Relaxed point defects in In7ScO12 (R-3)

Each is one defect in a periodic cell, named by the atoms that it adds and removes. Nearby atoms may have rearranged, and its site needn't be the most stable one. Unless it was free, the lattice is the bulk crystal's, which may come from another functional.

Sc in place of one O atom (In42O71Sc7, charge +2, atomic moments summing to 0.8 μB), loosely relaxed in r2SCAN:
120
Lattice="8.2271 4.7499 0 8.2271 -4.7499 0 2.7424 -1.5833 -19.3711" pbc="T T T"
Sc 5.496 -3.16 -19.071
Sc 10.981 -3.15 -19.061
Sc 8.243 1.597 -19.049
O 12.088 -4.692 -18.228
O 9.102 -3.351 -18.221
O 14.574 -3.346 -18.226
O 6.279 -1.436 -18.211
O 11.762 -1.429 -18.223
O 17.26 -1.42 -18.226
O 9.346 0.044 -18.222
O 14.824 0.057 -18.199
O 11.851 1.4 -18.195
In 2.755 -1.569 -17.404
In 8.251 -1.581 -17.405
In 13.717 -1.591 -17.401
In 5.513 0.022 -16.668
In 10.953 0 -16.663
In 16.475 -0.031 -16.66
O 10.159 -4.932 -15.769
O 7.469 -2.985 -15.848
O 12.902 -3.005 -15.78
O 4.354 -1.553 -15.845
O 9.878 -1.59 -15.771
O 15.35 -1.615 -15.809
O 7.444 -0.18 -15.814
O 12.895 -0.235 -15.833
O 10.146 1.767 -15.816
In 13.72 1.573 -15.256
In 10.978 -3.182 -14.917
In 8.233 1.568 -14.914
In 8.241 -1.595 -14.289
In 13.72 -1.611 -14.281
In 10.973 3.145 -14.288
O 14.655 0.164 -13.551
O 6.246 -1.668 -13.547
O 12.038 1.456 -13.549
O 11.767 -4.634 -13.309
O 9.306 -3.16 -13.293
O 11.823 -1.791 -13.299
O 9.002 0.139 -13.314
O 6.595 1.601 -13.3
O 9.088 2.926 -13.306
In 16.482 -0.074 -12.503
In 5.491 0.001 -12.46
In 10.938 -0.03 -12.502
In 5.504 -3.177 -12.331
In 10.974 -3.205 -11.81
In 8.218 1.554 -11.77
O 12.733 0.027 -10.958
O 9.772 -4.704 -10.87
O 4.693 -1.711 -10.887
O 10.219 -1.421 -10.888
O 15.615 -1.402 -10.884
O 7.084 -0.06 -10.866
O 10.17 1.359 -10.873
O 12.847 -3.551 -10.828
O 7.152 -3.286 -10.812
In 13.667 -1.769 -10.095
In 8.288 -1.619 -10.119
In 10.911 3.196 -10.07
Sc 13.547 1.379 -9.709
In 10.827 -0.03 -9.269
In 16.445 -0.039 -9.287
In 5.563 -0.13 -9.163
O 8.951 -2.94 -8.456
O 12.084 -1.554 -8.518
O 3.515 -0.225 -8.475
O 8.875 -0.206 -8.472
O 14.467 0.018 -8.462
O 11.88 1.679 -8.505
O 6.257 1.795 -8.456
O 9.346 3.124 -8.477
In 10.996 -3.164 -7.609
In 8.167 1.616 -7.551
In 5.618 -2.813 -7.152
In 2.685 -1.54 -6.868
In 13.681 -1.473 -6.89
In 8.381 -1.518 -6.769
O 10.129 -4.495 -6.06
O 12.617 -3.121 -6.052
O 10.304 -1.677 -6.065
O 9.857 1.572 -6.069
O 7.384 0.195 -6.04
O 7.411 3.061 -6.049
O 12.999 0.306 -5.943
O 7.221 -2.986 -5.799
O 4.523 -1.668 -5.787
In 8.241 -4.722 -5.09
In 5.478 0.093 -5.068
In 11.043 0.082 -5.1
In 10.991 -3.106 -4.449
In 8.249 1.613 -4.439
In 5.502 -3.121 -4.199
O 9.076 -3.315 -3.571
O 11.816 -1.348 -3.592
O 9.362 0.013 -3.625
O 6.328 1.454 -3.575
O 9.065 3.374 -3.606
O 6.314 -1.32 -3.539
O 14.863 0.009 -3.546
O 3.864 0.086 -3.537
O 11.765 1.444 -3.525
In 8.259 -1.552 -2.715
In 13.723 -1.565 -2.692
In 2.751 -1.518 -2.711
In 8.243 -4.726 -1.979
In 5.506 0.036 -1.963
In 10.975 0.027 -1.984
O 7.376 -2.953 -1.178
O 4.396 -1.605 -1.164
O 9.884 -1.602 -1.167
O 7.468 -0.121 -1.16
O 12.939 -0.12 -1.157
O 10.123 1.797 -1.163
O 1.961 -0.13 -1.149
O 4.652 1.797 -1.143
O 7.142 3.15 -1.147
Sc 5.501 -3.144 -0.308
Sc 10.979 -3.148 -0.319
Sc 8.247 1.601 -0.315

Sc in place of one O atom (In42O71Sc7, charge +4, atomic moments summing to 0.6 μB), loosely relaxed in r2SCAN:
120
Lattice="8.2271 4.7499 0 8.2271 -4.7499 0 2.7424 -1.5833 -19.3711" pbc="T T T"
Sc 8.204 1.595 -19.068
Sc 13.684 1.575 -19.069
Sc 10.964 -3.174 -18.804
O 6.251 -1.443 -18.26
O 14.791 0.03 -18.252
O 12.068 -4.74 -18.153
O 9.043 -3.376 -18.183
O 14.559 -3.365 -18.222
O 17.222 -1.45 -18.199
O 11.751 -1.414 -18.183
O 9.321 0.07 -18.218
O 11.804 1.408 -18.228
In 8.208 -1.569 -17.462
In 13.718 -1.594 -17.351
In 10.943 3.141 -17.315
In 5.479 -0.018 -16.631
In 10.965 -0.004 -16.629
In 16.433 -0.013 -16.631
O 7.352 -2.985 -15.854
O 12.904 -3.006 -15.796
O 9.863 -1.647 -15.849
O 15.327 -1.585 -15.786
O 7.436 -0.165 -15.84
O 12.885 -0.204 -15.783
O 10.127 -4.926 -15.732
O 4.377 -1.593 -15.741
O 10.148 1.725 -15.734
In 10.994 -3.176 -14.897
In 13.692 1.542 -14.913
In 8.197 1.584 -14.905
In 8.218 -1.609 -14.451
In 13.709 -1.602 -14.236
In 10.96 3.151 -14.209
O 11.784 -1.808 -13.363
O 14.508 0.169 -13.368
O 6.609 1.574 -13.354
O 12.1 1.582 -13.353
O 9.029 2.937 -13.352
O 11.761 -4.584 -13.345
O 9.215 -3.045 -13.181
O 6.459 -1.756 -13.195
O 8.964 -0.012 -13.194
In 16.429 -0.056 -12.511
In 5.473 0.008 -12.505
In 11.005 -0.025 -12.524
In 11.023 -3.231 -11.76
In 13.655 1.533 -11.781
In 8.231 1.621 -11.755
In 8.251 -1.614 -11.484
O 9.855 -4.807 -10.963
O 10.231 -1.441 -10.96
O 10.185 1.405 -10.967
O 7.352 -3.377 -10.904
O 12.928 -3.378 -10.883
O 4.692 -1.428 -10.893
O 15.617 -1.403 -10.901
O 7.101 0.009 -10.911
O 12.582 -0.037 -10.911
In 13.694 -1.591 -10.029
In 10.971 3.145 -10.031
In 8.233 -4.731 -9.41
In 5.533 -0.035 -9.391
In 10.911 -0.026 -9.419
O 9.184 -3.05 -8.622
O 8.964 -0.027 -8.63
O 12.051 -1.56 -8.454
O 14.543 -0.147 -8.451
O 3.636 -0.237 -8.435
O 6.264 1.739 -8.449
O 11.727 1.721 -8.448
O 9.342 3.22 -8.447
Sc 8.341 -1.597 -7.697
In 11.023 -3.222 -7.641
In 8.217 1.634 -7.615
In 13.662 1.598 -7.62
In 13.689 -1.557 -6.946
In 10.943 3.163 -6.905
O 7.26 -3.029 -6.22
O 9.937 -1.627 -6.198
O 7.351 -0.02 -6.206
O 10.159 -4.531 -6.017
O 12.531 -3.087 -6.016
O 4.667 -1.778 -6.006
O 12.933 0.213 -6.029
O 9.792 1.596 -5.992
O 7.372 2.951 -6.026
In 16.413 -0.009 -5.255
In 10.981 0.017 -5.238
In 5.426 0.055 -5.242
In 8.173 -1.545 -4.979
In 10.986 -3.205 -4.438
In 13.606 1.576 -4.426
In 8.217 1.681 -4.427
O 8.968 -3.136 -3.696
O 6.429 -1.457 -3.665
O 11.715 -1.375 -3.657
O 9.157 -0.101 -3.669
O 14.826 0.031 -3.664
O 6.271 1.385 -3.655
O 3.886 -0.042 -3.635
O 11.67 1.392 -3.627
O 9.032 3.454 -3.638
In 13.683 -1.573 -2.768
In 10.942 3.179 -2.723
In 8.193 -1.572 -2.29
In 5.431 0.043 -2.024
In 10.983 0.014 -2.011
In 16.409 -0.032 -2.019
O 4.383 -1.636 -1.224
O 1.932 -0.111 -1.227
O 12.944 -0.128 -1.226
O 4.576 1.803 -1.222
O 10.065 1.768 -1.223
O 7.09 3.087 -1.23
O 7.407 -3.058 -1.043
O 9.881 -1.538 -1.046
O 7.311 -0.143 -1.033
Sc 10.958 -3.165 -0.29
Sc 8.201 1.599 -0.286
Sc 13.684 1.579 -0.288

In in place of one O atom (In43O71Sc6, charge +1), loosely relaxed in r2SCAN:
120
Lattice="8.2271 4.7499 0 8.2271 -4.7499 0 2.7424 -1.5833 -19.3711" pbc="T T T"
Sc 5.49 -3.169 -19.062
Sc 10.974 -3.16 -19.053
Sc 8.24 1.586 -19.053
O 12.084 -4.701 -18.228
O 9.092 -3.355 -18.225
O 14.567 -3.351 -18.235
O 6.278 -1.443 -18.215
O 11.756 -1.437 -18.222
O 17.256 -1.43 -18.23
O 9.344 0.042 -18.22
O 14.824 0.048 -18.209
O 11.838 1.4 -18.207
In 2.751 -1.571 -17.394
In 8.248 -1.58 -17.394
In 13.716 -1.593 -17.398
In 5.508 0.022 -16.662
In 10.962 0.009 -16.653
In 16.475 -0.025 -16.655
O 12.909 -0.219 -15.851
O 10.165 -4.919 -15.784
O 7.471 -2.981 -15.85
O 12.901 -2.992 -15.798
O 4.358 -1.554 -15.847
O 9.873 -1.576 -15.783
O 15.352 -1.611 -15.825
O 7.44 -0.174 -15.818
O 10.15 1.779 -15.823
In 5.502 -3.169 -15.207
In 10.978 -3.159 -14.92
In 8.239 1.579 -14.92
In 2.755 -1.582 -14.28
In 8.236 -1.58 -14.278
In 13.725 -1.599 -14.283
O 14.647 0.175 -13.553
O 12.039 1.461 -13.575
O 6.246 -1.706 -13.535
O 11.783 -4.585 -13.351
O 9.341 -3.124 -13.312
O 11.833 -1.739 -13.314
O 9.003 0.16 -13.328
O 6.606 1.6 -13.347
O 9.087 2.968 -13.33
In 8.271 -4.766 -12.511
In 5.501 0.004 -12.496
In 10.931 0.011 -12.497
In 13.694 1.532 -12.282
In 11.025 -3.175 -11.813
In 8.202 1.605 -11.787
O 4.576 -1.579 -11.081
O 9.797 -4.654 -10.88
O 12.929 -3.397 -10.873
O 7.267 -3.235 -10.909
O 10.309 -1.384 -10.892
O 15.631 -1.344 -10.926
O 7.11 -0.037 -10.913
O 10.142 1.387 -10.885
O 12.762 0.239 -10.798
In 8.373 -1.546 -10.162
In 13.687 -1.571 -10.052
In 10.88 3.216 -10.081
In 5.556 -2.817 -9.563
In 10.934 0.022 -9.284
In 16.44 -0.017 -9.31
In 5.539 0.06 -9.256
O 8.931 -2.921 -8.475
O 12.078 -1.564 -8.461
O 3.522 -0.187 -8.504
O 8.939 -0.21 -8.479
O 6.321 1.844 -8.475
O 9.342 3.157 -8.475
O 14.494 -0.089 -8.436
O 11.791 1.733 -8.416
In 10.955 -3.17 -7.617
In 8.221 1.597 -7.571
In 13.718 1.545 -7.068
In 2.711 -1.556 -6.892
In 13.697 -1.626 -6.873
In 8.331 -1.564 -6.816
O 10.117 -4.539 -6.06
O 7.364 0.149 -6.079
O 10.24 -1.739 -6.032
O 4.362 1.529 -6.045
O 9.859 1.556 -6.043
O 7.423 2.999 -6.013
O 7.179 -3.042 -5.824
O 4.56 -1.783 -5.817
O 12.974 0.086 -5.796
In 5.476 0 -5.092
In 10.974 0.017 -5.077
In 16.458 -0.007 -5.093
In 10.979 -3.165 -4.455
In 8.224 1.587 -4.449
In 5.484 -3.155 -4.137
O 9.059 -3.352 -3.564
O 11.765 -1.409 -3.55
O 3.858 0.02 -3.553
O 9.329 -0.001 -3.597
O 6.298 1.411 -3.59
O 9.046 3.343 -3.585
O 6.313 -1.357 -3.529
O 14.857 -0.023 -3.527
O 11.739 1.402 -3.514
In 2.732 -1.555 -2.705
In 8.256 -1.586 -2.706
In 13.7 -1.6 -2.709
In 5.495 0.014 -1.972
In 10.963 0 -1.966
In 16.46 -0.005 -1.975
O 7.371 -2.975 -1.171
O 4.388 -1.627 -1.168
O 9.867 -1.621 -1.153
O 7.454 -0.139 -1.154
O 12.936 -0.135 -1.162
O 7.125 3.12 -1.152
O 1.955 -0.147 -1.146
O 4.643 1.772 -1.143
O 10.118 1.776 -1.148
Sc 5.494 -3.158 -0.301
Sc 10.973 -3.165 -0.314
Sc 8.235 1.584 -0.31

In in place of one O atom (In43O71Sc6, charge +3), loosely relaxed in r2SCAN:
120
Lattice="8.2271 4.7499 0 8.2271 -4.7499 0 2.7424 -1.5833 -19.3711" pbc="T T T"
Sc 5.486 -3.168 -19.059
Sc 8.232 1.585 -19.047
Sc 10.977 -3.168 -18.843
O 12.092 -4.728 -18.183
O 9.067 -3.357 -18.182
O 14.579 -3.36 -18.217
O 6.281 -1.445 -18.249
O 11.767 -1.419 -18.186
O 17.24 -1.444 -18.209
O 14.814 0.04 -18.243
O 9.339 0.054 -18.212
O 11.828 1.405 -18.244
In 8.225 -1.569 -17.363
In 13.735 -1.586 -17.352
In 10.968 3.15 -17.349
In 5.491 -0.008 -16.619
In 10.981 0.004 -16.62
In 16.456 -0.003 -16.616
O 10.167 -4.927 -15.792
O 7.414 -2.984 -15.805
O 12.905 -2.988 -15.81
O 4.373 -1.596 -15.797
O 9.858 -1.59 -15.806
O 15.346 -1.588 -15.794
O 7.422 -0.186 -15.793
O 12.914 -0.182 -15.801
O 10.161 1.756 -15.785
In 10.978 -3.162 -14.936
In 8.228 1.575 -14.924
In 13.717 1.576 -14.937
In 8.23 -1.595 -14.27
In 13.719 -1.587 -14.246
In 10.967 3.163 -14.246
O 11.797 -4.585 -13.388
O 11.796 -1.774 -13.382
O 14.512 0.174 -13.369
O 6.606 1.582 -13.369
O 12.083 1.588 -13.376
O 9.043 2.978 -13.365
O 9.332 -3.156 -13.338
O 6.314 -1.775 -13.349
O 9.024 0.141 -13.324
In 5.496 -0.012 -12.543
In 10.993 0 -12.543
In 16.442 -0.017 -12.533
In 11.013 -3.228 -11.859
In 8.218 1.606 -11.816
In 13.67 1.583 -11.833
O 7.363 -3.353 -10.951
O 10.302 -1.428 -10.989
O 9.834 -4.742 -10.94
O 12.917 -3.349 -10.942
O 4.646 -1.41 -10.902
O 15.62 -1.401 -10.925
O 7.083 -0.016 -10.949
O 12.593 0.029 -10.898
O 10.141 1.395 -10.932
In 8.35 -1.595 -10.546
In 13.683 -1.574 -10.074
In 10.92 3.167 -10.063
In 5.405 0.022 -9.422
In 10.928 -0.007 -9.398
In 16.413 0.006 -9.41
O 8.91 -0.157 -8.669
O 8.943 -2.903 -8.645
O 12.032 -1.569 -8.467
O 14.502 -0.186 -8.457
O 3.501 -0.14 -8.468
O 6.281 1.729 -8.488
O 9.304 3.214 -8.464
O 11.67 1.747 -8.444
In 7.467 -1.526 -7.863
In 8.244 1.588 -7.653
In 10.825 -3.11 -7.636
In 13.551 1.491 -7.604
In 13.681 -1.648 -6.959
In 2.694 -1.532 -6.917
O 7.359 -0.02 -6.185
O 12.55 -3.181 -6.054
O 7.18 -3.103 -6.088
O 10.104 -4.523 -6.036
O 4.628 -1.804 -6.002
O 10.16 -1.714 -6.019
O 12.954 0.146 -6.016
O 9.81 1.58 -6.025
O 7.379 2.907 -6.039
In 16.408 -0.06 -5.214
In 5.424 0.008 -5.189
In 11.02 0.039 -5.186
In 8.297 -1.597 -5.093
In 11.023 -3.176 -4.46
In 8.224 1.65 -4.444
In 13.67 1.564 -4.431
O 8.995 -3.163 -3.685
O 6.484 -1.452 -3.716
O 9.186 -0.115 -3.711
O 11.769 -1.376 -3.597
O 3.886 -0.033 -3.612
O 14.848 0.004 -3.627
O 6.288 1.372 -3.639
O 11.727 1.393 -3.608
O 9.047 3.411 -3.627
In 2.735 -1.579 -2.715
In 13.713 -1.59 -2.735
In 8.222 -1.576 -2.347
In 5.458 0.035 -2
In 11.027 0.004 -1.987
In 16.437 -0.03 -2.007
O 4.408 -1.643 -1.226
O 1.956 -0.119 -1.217
O 12.975 -0.132 -1.192
O 4.61 1.793 -1.195
O 10.094 1.756 -1.221
O 7.121 3.088 -1.21
O 7.421 -3.042 -1.064
O 9.899 -1.549 -1.068
O 7.359 -0.147 -1.066
Sc 10.981 -3.167 -0.277
Sc 8.226 1.592 -0.276
Sc 13.714 1.579 -0.269

In in place of one O atom (In43O71Sc6, charge +5), loosely relaxed in r2SCAN:
120
Lattice="8.2271 4.7499 0 8.2271 -4.7499 0 2.7424 -1.5833 -19.3711" pbc="T T T"
Sc 8.207 1.599 -19.061
Sc 13.677 1.579 -19.048
Sc 10.965 -3.169 -18.819
O 6.252 -1.438 -18.26
O 14.79 0.035 -18.253
O 12.067 -4.732 -18.157
O 9.045 -3.368 -18.186
O 14.557 -3.352 -18.231
O 11.748 -1.413 -18.182
O 17.224 -1.444 -18.2
O 9.32 0.073 -18.22
O 11.797 1.414 -18.225
In 8.208 -1.562 -17.456
In 13.718 -1.585 -17.344
In 10.944 3.152 -17.309
In 5.481 -0.009 -16.631
In 10.964 0.006 -16.623
In 16.435 0.003 -16.625
O 7.351 -2.971 -15.849
O 12.917 -2.996 -15.793
O 9.858 -1.635 -15.846
O 15.324 -1.562 -15.783
O 12.884 -0.189 -15.779
O 7.437 -0.15 -15.836
O 10.127 -4.912 -15.73
O 4.375 -1.577 -15.738
O 10.148 1.736 -15.728
In 11.004 -3.161 -14.919
In 8.194 1.605 -14.912
In 13.69 1.557 -14.912
In 8.218 -1.594 -14.449
In 13.706 -1.579 -14.232
In 10.955 3.166 -14.208
O 11.77 -1.787 -13.381
O 14.505 0.189 -13.35
O 6.617 1.603 -13.354
O 11.756 -4.565 -13.349
O 12.103 1.61 -13.34
O 9.027 2.949 -13.349
O 9.189 -3.024 -13.155
O 6.45 -1.737 -13.196
O 8.952 -0.005 -13.171
In 5.474 0.035 -12.554
In 11.006 -0.004 -12.535
In 16.426 -0.046 -12.51
In 10.995 -3.211 -11.78
In 8.238 1.636 -11.751
In 13.661 1.568 -11.781
In 8.251 -1.589 -11.484
O 9.867 -4.815 -10.975
O 10.236 -1.416 -10.966
O 10.194 1.427 -10.962
O 12.919 -3.288 -10.943
O 4.711 -1.392 -10.856
O 15.621 -1.382 -10.893
O 7.076 0.03 -10.913
O 12.581 0.009 -10.903
O 7.335 -3.33 -10.844
In 13.694 -1.524 -10.034
In 10.985 3.152 -10.027
In 5.467 0.118 -9.489
In 8.246 -4.742 -9.412
In 10.919 -0.023 -9.432
O 9.3 -3.103 -8.712
O 8.935 0.038 -8.733
O 6.271 1.767 -8.469
O 12.063 -1.546 -8.431
O 3.705 -0.256 -8.404
O 14.556 -0.157 -8.422
O 11.761 1.71 -8.427
O 9.368 3.214 -8.44
In 8.375 -1.614 -7.754
In 11.055 -3.244 -7.612
In 8.222 1.631 -7.61
In 13.586 1.431 -7.477
In 13.695 -1.622 -6.923
In 10.943 3.138 -6.891
O 7.291 -3.049 -6.386
O 7.287 -0.128 -6.368
O 9.986 -1.679 -6.159
O 10.165 -4.564 -6.012
O 12.544 -3.135 -6
O 4.67 -1.857 -5.991
O 9.782 1.559 -5.99
O 7.383 2.92 -6.015
O 12.941 0.12 -5.921
In 16.414 -0.017 -5.263
In 5.422 0.001 -5.237
In 10.953 -0.019 -5.191
In 8.145 -1.57 -5.039
In 10.98 -3.223 -4.424
In 8.241 1.704 -4.376
In 13.55 1.547 -4.306
O 8.939 -3.143 -3.746
O 6.426 -1.485 -3.711
O 9.116 -0.126 -3.72
O 14.832 0.016 -3.677
O 6.28 1.357 -3.679
O 11.699 -1.398 -3.62
O 3.89 -0.063 -3.636
O 11.611 1.38 -3.6
O 9.04 3.474 -3.632
In 13.68 -1.598 -2.769
In 2.706 -1.56 -2.689
In 8.196 -1.58 -2.322
In 5.431 0.042 -2.01
In 10.991 0.007 -1.961
In 16.397 -0.038 -2.002
O 4.387 -1.643 -1.235
O 1.924 -0.105 -1.221
O 12.966 -0.12 -1.24
O 4.576 1.802 -1.223
O 10.058 1.766 -1.214
O 7.086 3.07 -1.245
O 7.397 -3.053 -1.066
O 9.871 -1.547 -1.059
O 7.32 -0.147 -1.057
Sc 10.957 -3.163 -0.282
Sc 8.197 1.593 -0.275
Sc 13.688 1.584 -0.272

In in place of one O atom (In43O71Sc6, charge +2, atomic moments summing to 0.8 μB), loosely relaxed in r2SCAN:
120
Lattice="8.2271 4.7499 0 8.2271 -4.7499 0 2.7424 -1.5833 -19.3711" pbc="T T T"
Sc 10.973 -3.16 -19.052
Sc 8.239 1.585 -19.053
Sc 13.716 1.58 -19.063
O 12.083 -4.7 -18.227
O 9.091 -3.355 -18.223
O 14.567 -3.35 -18.234
O 6.275 -1.444 -18.214
O 11.755 -1.438 -18.221
O 17.254 -1.431 -18.228
O 9.342 0.042 -18.219
O 14.822 0.049 -18.208
O 11.839 1.399 -18.205
In 2.75 -1.571 -17.404
In 8.246 -1.58 -17.404
In 13.715 -1.592 -17.407
In 5.507 0.023 -16.673
In 10.959 0.009 -16.664
In 16.474 -0.024 -16.665
O 10.161 -4.918 -15.782
O 7.471 -2.981 -15.847
O 12.904 -2.992 -15.793
O 9.873 -1.572 -15.781
O 15.35 -1.604 -15.821
O 4.356 -1.549 -15.844
O 7.437 -0.172 -15.817
O 12.904 -0.217 -15.848
O 10.151 1.777 -15.819
In 5.499 -3.166 -15.223
In 10.977 -3.157 -14.937
In 8.238 1.582 -14.934
In 2.752 -1.579 -14.291
In 8.235 -1.578 -14.291
In 13.724 -1.592 -14.294
O 12.034 1.472 -13.562
O 6.248 -1.697 -13.533
O 14.642 0.177 -13.544
O 11.779 -4.582 -13.349
O 9.337 -3.121 -13.311
O 11.833 -1.734 -13.313
O 8.995 0.161 -13.321
O 6.608 1.613 -13.342
O 9.088 2.968 -13.326
In 8.269 -4.766 -12.519
In 5.5 0.018 -12.517
In 10.927 0.013 -12.508
In 13.695 1.546 -12.285
In 11.016 -3.17 -11.828
In 8.205 1.606 -11.795
O 4.598 -1.558 -11.049
O 9.805 -4.658 -10.882
O 12.925 -3.378 -10.887
O 7.273 -3.236 -10.908
O 10.302 -1.381 -10.893
O 15.636 -1.345 -10.916
O 7.102 -0.032 -10.901
O 10.145 1.386 -10.883
O 12.768 0.236 -10.803
In 8.37 -1.545 -10.154
In 10.886 3.212 -10.081
In 13.692 -1.567 -10.049
In 5.561 -2.855 -9.567
In 10.934 0.019 -9.285
In 16.454 -0.018 -9.311
In 5.521 0.071 -9.292
O 8.939 -2.924 -8.477
O 12.085 -1.566 -8.466
O 3.537 -0.193 -8.504
O 8.941 -0.211 -8.481
O 6.319 1.838 -8.481
O 9.35 3.151 -8.477
O 14.497 -0.066 -8.442
O 11.82 1.729 -8.422
In 10.96 -3.172 -7.605
In 8.222 1.593 -7.562
In 13.707 1.535 -7.048
In 2.709 -1.558 -6.877
In 13.697 -1.635 -6.863
In 8.334 -1.566 -6.804
O 10.114 -4.539 -6.064
O 7.361 0.15 -6.084
O 10.245 -1.741 -6.035
O 4.362 1.522 -6.048
O 9.861 1.549 -6.047
O 7.424 3.001 -6.023
O 7.18 -3.05 -5.835
O 4.559 -1.784 -5.819
O 12.97 0.07 -5.796
In 5.476 -0.003 -5.081
In 10.972 0.013 -5.064
In 16.458 -0.009 -5.083
In 10.978 -3.168 -4.44
In 8.223 1.585 -4.438
In 5.484 -3.158 -4.112
O 9.055 -3.352 -3.566
O 3.858 0.015 -3.554
O 9.327 -0.004 -3.599
O 6.295 1.411 -3.593
O 9.047 3.342 -3.59
O 6.316 -1.358 -3.53
O 11.765 -1.411 -3.549
O 14.856 -0.029 -3.529
O 11.736 1.4 -3.515
In 2.729 -1.556 -2.698
In 8.257 -1.587 -2.697
In 13.699 -1.604 -2.7
In 5.495 0.012 -1.963
In 10.963 0 -1.955
In 16.458 -0.007 -1.966
O 7.368 -2.976 -1.173
O 4.388 -1.63 -1.17
O 9.866 -1.622 -1.152
O 7.454 -0.14 -1.154
O 12.938 -0.134 -1.163
O 7.124 3.118 -1.152
O 1.954 -0.147 -1.146
O 4.642 1.771 -1.143
O 10.116 1.776 -1.149
Sc 5.493 -3.159 -0.3
Sc 10.972 -3.165 -0.316
Sc 8.234 1.583 -0.312

In in place of one O atom (In43O71Sc6, charge +4, atomic moments summing to 0.7 μB), loosely relaxed in r2SCAN:
120
Lattice="8.2271 4.7499 0 8.2271 -4.7499 0 2.7424 -1.5833 -19.3711" pbc="T T T"
Sc 8.224 1.603 -19.056
Sc 13.697 1.582 -19.065
Sc 10.981 -3.169 -18.865
O 6.26 -1.436 -18.254
O 12.077 -4.729 -18.163
O 9.067 -3.365 -18.189
O 14.568 -3.352 -18.222
O 11.763 -1.416 -18.19
O 17.243 -1.438 -18.191
O 14.806 0.04 -18.246
O 9.34 0.067 -18.219
O 11.82 1.412 -18.222
In 8.22 -1.565 -17.471
In 13.726 -1.582 -17.349
In 10.961 3.152 -17.315
In 5.487 -0.007 -16.64
In 10.97 0.003 -16.636
In 16.445 -0.001 -16.634
O 7.352 -2.977 -15.855
O 12.918 -2.998 -15.789
O 9.865 -1.636 -15.849
O 15.332 -1.566 -15.776
O 12.886 -0.196 -15.78
O 7.444 -0.148 -15.844
O 10.133 -4.918 -15.727
O 4.385 -1.577 -15.733
O 10.154 1.732 -15.73
In 11.002 -3.165 -14.914
In 13.691 1.549 -14.913
In 8.2 1.599 -14.901
In 8.218 -1.598 -14.467
In 13.706 -1.589 -14.231
In 10.956 3.16 -14.208
O 11.77 -1.79 -13.371
O 14.499 0.184 -13.354
O 11.752 -4.57 -13.346
O 6.61 1.587 -13.349
O 12.098 1.597 -13.344
O 9.028 2.942 -13.34
O 9.194 -3.038 -13.181
O 6.458 -1.74 -13.191
O 8.951 -0.008 -13.185
In 16.419 -0.051 -12.502
In 5.465 0.023 -12.522
In 10.996 -0.011 -12.513
In 10.999 -3.218 -11.772
In 13.642 1.554 -11.77
In 8.216 1.627 -11.736
In 8.231 -1.601 -11.53
O 9.84 -4.793 -10.958
O 10.205 -1.439 -10.96
O 10.168 1.405 -10.957
O 7.329 -3.344 -10.871
O 12.92 -3.321 -10.932
O 4.671 -1.399 -10.882
O 15.608 -1.383 -10.901
O 7.078 0.011 -10.89
O 12.563 -0.011 -10.898
In 13.685 -1.551 -10.024
In 10.947 3.145 -10.026
In 8.227 -4.736 -9.391
In 10.887 -0.052 -9.398
In 5.426 0.068 -9.428
O 9.094 -3.049 -8.553
O 8.984 -0.017 -8.593
O 12.052 -1.573 -8.454
O 11.721 1.72 -8.45
O 6.28 1.751 -8.477
O 3.577 -0.184 -8.444
O 14.53 -0.172 -8.437
O 9.334 3.207 -8.448
In 7.79 -1.573 -8.08
In 10.923 -3.156 -7.577
In 8.23 1.618 -7.588
In 13.581 1.475 -7.548
In 13.687 -1.632 -6.929
In 10.935 3.178 -6.905
O 7.293 -0.099 -6.341
O 7.182 -3.11 -6.19
O 10.151 -4.563 -5.995
O 12.564 -3.164 -6.025
O 4.651 -1.823 -6.023
O 10.157 -1.723 -6.018
O 12.949 0.139 -5.98
O 9.804 1.59 -5.97
O 7.378 2.91 -6.007
In 8.254 -1.579 -5.169
In 5.44 0.001 -5.224
In 11.004 0.025 -5.175
In 16.421 -0.035 -5.237
In 11.009 -3.179 -4.436
In 13.657 1.561 -4.413
In 8.246 1.689 -4.382
O 6.479 -1.449 -3.752
O 8.963 -3.148 -3.725
O 9.158 -0.121 -3.738
O 6.296 1.372 -3.652
O 11.755 -1.378 -3.578
O 3.903 -0.036 -3.622
O 14.849 0.007 -3.64
O 11.717 1.395 -3.596
O 9.056 3.45 -3.612
In 2.742 -1.566 -2.716
In 13.711 -1.585 -2.747
In 8.211 -1.571 -2.384
In 5.457 0.045 -2.022
In 11.021 0.007 -1.979
In 16.43 -0.017 -2.013
O 4.407 -1.627 -1.218
O 1.951 -0.109 -1.217
O 12.976 -0.126 -1.192
O 4.61 1.796 -1.193
O 10.087 1.763 -1.222
O 7.116 3.094 -1.217
O 7.413 -3.03 -1.076
O 9.882 -1.55 -1.077
O 7.354 -0.143 -1.076
Sc 5.482 -3.161 -0.286
Sc 10.975 -3.158 -0.297
Sc 8.22 1.597 -0.292
